Relaxed structures: ZrZnGa2

One point defect at a time was put into ZrZnGa2: Zn vacancy; Zr vacancy. The perfect cell has 32 atoms. Its lattice was held, and the atoms relaxed.

ZrZnGa2 (P4/mmm), relaxed in r2SCAN+SOC:
{"group": "P4/mmm", "cell": {"a": 4.068, "c": 3.992}, "sites": [["Ga", "2e", 0, 0.5, 0.5], ["Zn", "1c", 0.5, 0.5, 0], ["Zr", "1a", 0, 0, 0]]}

A neutral Zn vacancy in ZrZnGa2 (P4/mmm), 32-atom cell, relaxed in r2SCAN:
{"group": "I4/mmm", "cell": {"a": 8.133, "c": 15.98}, "sites": [["Ga", "16n", 0, 0.2434, 0.1227], ["Ga", "16n", 0, 0.252, 0.3751], ["Zn", "2b", 0, 0, 0.5], ["Zn", "4c", 0, 0.5, 0], ["Zn", "4d", 0, 0.5, 0.25], ["Zn", "4e", 0, 0, 0.252], ["Zr", "8f", 0.25, 0.25, 0.25], ["Zr", "8h", 0.249, 0.249, 0.5]]}

A neutral Zn vacancy in ZrZnGa2 (P4/mmm), 32-atom cell, relaxed in PBEsol:
{"group": "I4/mmm", "cell": {"a": 8.08, "c": 15.864}, "sites": [["Ga", "16n", 0, 0.2434, 0.3773], ["Ga", "16n", 0, 0.2521, 0.1249], ["Zn", "2a", 0, 0, 0], ["Zn", "4c", 0, 0.5, 0], ["Zn", "4d", 0, 0.5, 0.25], ["Zn", "4e", 0, 0, 0.2478], ["Zr", "8f", 0.25, 0.25, 0.25], ["Zr", "8h", 0.249, 0.249, 0]]}

A neutral Zn vacancy in ZrZnGa2 (P4/mmm), 32-atom cell, relaxed in r2SCAN+SOC:
{"group": "I4/mmm", "cell": {"a": 8.136, "c": 15.968}, "sites": [["Ga", "16n", 0, 0.2437, 0.1228], ["Ga", "16n", 0, 0.2519, 0.3751], ["Zn", "2b", 0, 0, 0.5], ["Zn", "4c", 0, 0.5, 0], ["Zn", "4d", 0, 0.5, 0.25], ["Zn", "4e", 0, 0, 0.252], ["Zr", "8f", 0.25, 0.25, 0.25], ["Zr", "8h", 0.2488, 0.2488, 0.5]]}

A neutral Zr vacancy in ZrZnGa2 (P4/mmm), 32-atom cell, relaxed in r2SCAN:
{"group": "I4/mmm", "cell": {"a": 8.133, "c": 15.98}, "sites": [["Ga", "16n", 0, 0.2404, 0.1211], ["Ga", "16n", 0, 0.2534, 0.3757], ["Zn", "8f", 0.25, 0.25, 0.25], ["Zn", "8h", 0.2377, 0.2377, 0], ["Zr", "2b", 0, 0, 0.5], ["Zr", "4c", 0, 0.5, 0], ["Zr", "4d", 0, 0.5, 0.25], ["Zr", "4e", 0, 0, 0.2527]]}

A neutral Zr vacancy in ZrZnGa2 (P4/mmm), 32-atom cell, relaxed in PBEsol:
{"group": "I4/mmm", "cell": {"a": 8.08, "c": 15.864}, "sites": [["Ga", "16n", 0, 0.2407, 0.1209], ["Ga", "16n", 0, 0.2531, 0.3756], ["Zn", "8f", 0.25, 0.25, 0.25], ["Zn", "8h", 0.2394, 0.2394, 0], ["Zr", "2b", 0, 0, 0.5], ["Zr", "4c", 0, 0.5, 0], ["Zr", "4d", 0, 0.5, 0.25], ["Zr", "4e", 0, 0, 0.2524]]}

A neutral Zr vacancy in ZrZnGa2 (P4/mmm), 32-atom cell, relaxed in r2SCAN+SOC:
{"group": "I4/mmm", "cell": {"a": 8.136, "c": 15.968}, "sites": [["Ga", "16n", 0, 0.2404, 0.1211], ["Ga", "16n", 0, 0.2533, 0.3756], ["Zn", "8f", 0.25, 0.25, 0.25], ["Zn", "8h", 0.2378, 0.2378, 0], ["Zr", "2b", 0, 0, 0.5], ["Zr", "4c", 0, 0.5, 0], ["Zr", "4d", 0, 0.5, 0.25], ["Zr", "4e", 0, 0, 0.2526]]}
